Relaxed structures: Sr2AlTaO6

In Sr2AlTaO6, one Al atom in 4 was replaced by As, In or Hg. All runs used one cell of 40 atoms, in which the atoms and the lattice relaxed.

As substituting for Al in Sr2AlTaO6 (Fm-3m), 1 in 4, relaxed in r2SCAN (VASP):
40
Lattice="0.0213 -7.8827 -0.0215 0.0212 0.0215 7.8824 -7.8824 0.0213 -0.0212" pbc="T T T"
Ta -3.93 -7.854 -0.033
O -5.874 -3.743 0.003
O -3.766 -1.983 0.03
O -7.58 -5.921 0.122
O -2.096 -7.511 0.173
O -3.888 -3.958 1.918
Sr -1.923 -1.927 1.919
O -4.147 -7.852 1.974
Sr -5.859 -5.874 2.001
Sr -1.971 -5.841 2.002
O -0.034 -3.769 1.974
Sr -5.835 -2.012 1.966
O -7.503 -0.184 2.096
O -0.006 -5.879 3.733
O -1.978 -0.038 3.762
O -3.873 -5.918 3.936
O -5.913 -3.945 3.869
Ta -3.91 -3.915 3.906
O -1.922 -3.893 3.949
Al 0.019 -3.949 3.94
O -3.952 -1.927 3.883
Ta -7.848 0.023 3.926
Al -3.943 0.015 3.941
O -7.847 -1.984 4.145
O -5.83 -7.822 4.175
O -7.816 -4.184 5.826
Sr -2.008 -1.976 5.831
O -0.126 -7.583 5.914
Sr -5.855 -5.86 5.851
Sr -2.006 -5.863 5.864
O -3.94 -3.878 5.909
Sr -5.868 -2.011 5.855
O -3.735 -0.011 5.87
O -0.177 -2.103 7.496
O -5.914 -0.129 7.571
As -7.76 -7.763 7.75
O -4.176 -5.835 7.812
O -1.979 -4.151 7.843
Ta 0.028 -3.934 7.844
Al -3.923 -3.927 7.86

As substituting for Al in Sr2AlTaO6 (Fm-3m), 1 in 4, relaxed in PBEsol (VASP):
40
Lattice="0.0184 -7.8549 -0.0182 0.0185 0.0182 7.8555 -7.8552 0.0184 -0.0185" pbc="T T T"
O -5.853 -3.692 0.007
O -3.714 -1.981 0.038
O -2.049 -7.504 0.215
O -7.537 -5.864 0.169
O -3.874 -3.955 1.914
Sr -1.93 -1.935 1.926
O -4.146 -7.822 1.967
Sr -5.833 -5.864 2.001
Sr -1.968 -5.812 1.999
O -0.041 -3.72 1.972
Sr -5.807 -2.007 1.964
O -7.502 -0.226 2.045
O -0.011 -5.858 3.684
O -1.976 -0.047 3.711
O -3.858 -5.903 3.933
O -5.898 -3.942 3.854
Ta -3.905 -3.911 3.902
O -1.918 -3.878 3.946
Al 0.017 -3.932 3.921
O -3.95 -1.923 3.87
Ta -7.833 0.021 3.909
Al -3.925 0.011 3.923
O -7.817 -1.976 4.143
O -5.821 -7.788 4.155
O -7.784 -4.164 5.818
Sr -5.859 -2.01 5.829
Sr -2.002 -1.973 5.803
O -3.688 -0.016 5.849
O -0.173 -7.543 5.856
Sr -5.86 -5.865 5.856
Sr -2.005 -5.838 5.855
O -3.937 -3.863 5.895
O -0.222 -2.054 7.499
O -5.859 -0.179 7.535
As -7.774 -7.779 7.771
Ta -3.894 -7.819 7.825
O -4.161 -5.826 7.781
O -1.971 -4.152 7.814
Al -3.908 -3.912 7.835
Ta 0.026 -3.918 7.829

In substituting for Al in Sr2AlTaO6 (Fm-3m), 1 in 4, relaxed in r2SCAN (VASP):
{"group": "R-3", "cell": {"a": 11.169, "c": 13.632}, "sites": [["Al", "9d", 0, 0.5, 0.5], ["In", "3b", 0, 0, 0.5], ["O", "18f", 0.0052, 0.7375, 0.2404], ["O", "18f", 0.01, 0.7707, 0.7444], ["O", "18f", 0.0543, 0.8823, 0.4127], ["O", "18f", 0.0806, 0.1688, 0.9158], ["Sr", "6c", 0, 0, 0.2497], ["Sr", "18f", 0.0087, 0.5034, 0.7498], ["Ta", "3a", 0, 0, 0], ["Ta", "9e", 0, 0.5, 0]]}

In substituting for Al in Sr2AlTaO6 (Fm-3m), 1 in 4, relaxed in PBEsol (VASP):
{"group": "R-3", "cell": {"a": 11.141, "c": 13.586}, "sites": [["Al", "9d", 0, 0.5, 0.5], ["In", "3b", 0, 0, 0.5], ["O", "18f", 0.0064, 0.7361, 0.2394], ["O", "18f", 0.0104, 0.773, 0.7436], ["O", "18f", 0.0505, 0.8788, 0.4124], ["O", "18f", 0.0798, 0.169, 0.9159], ["Sr", "6c", 0, 0, 0.2505], ["Sr", "18f", 0.0096, 0.5032, 0.75], ["Ta", "3a", 0, 0, 0], ["Ta", "9e", 0, 0.5, 0]]}

Hg substituting for Al in Sr2AlTaO6 (Fm-3m), 1 in 4, spin-polarized, relaxed in r2SCAN (VASP):
{"group": "R-3", "cell": {"a": 11.216, "c": 13.655}, "sites": [["Al", "9d", 0, 0.5, 0.5], ["Hg", "3b", 0, 0, 0.5], ["O", "18f", 0.0072, 0.2707, 0.2384], ["O", "18f", 0.0114, 0.2373, 0.7428], ["O", "18f", 0.0486, 0.1756, 0.4108], ["O", "18f", 0.0806, 0.912, 0.916], ["Sr", "6c", 0, 0, 0.251], ["Sr", "18f", 0.0113, 0.5083, 0.7503], ["Ta", "3a", 0, 0, 0], ["Ta", "9e", 0, 0.5, 0]]}

Hg substituting for Al in Sr2AlTaO6 (Fm-3m), 1 in 4, spin-polarized, relaxed in PBEsol (VASP):
{"group": "R-3", "cell": {"a": 11.185, "c": 13.607}, "sites": [["Al", "9d", 0, 0.5, 0.5], ["Hg", "3b", 0, 0, 0.5], ["O", "18f", 0.0083, 0.2727, 0.2376], ["O", "18f", 0.0117, 0.2358, 0.7423], ["O", "18f", 0.0455, 0.1751, 0.4105], ["O", "18f", 0.0802, 0.9113, 0.9161], ["Sr", "6c", 0, 0, 0.2519], ["Sr", "18f", 0.0121, 0.5094, 0.7505], ["Ta", "3a", 0, 0, 0], ["Ta", "9e", 0, 0.5, 0]]}
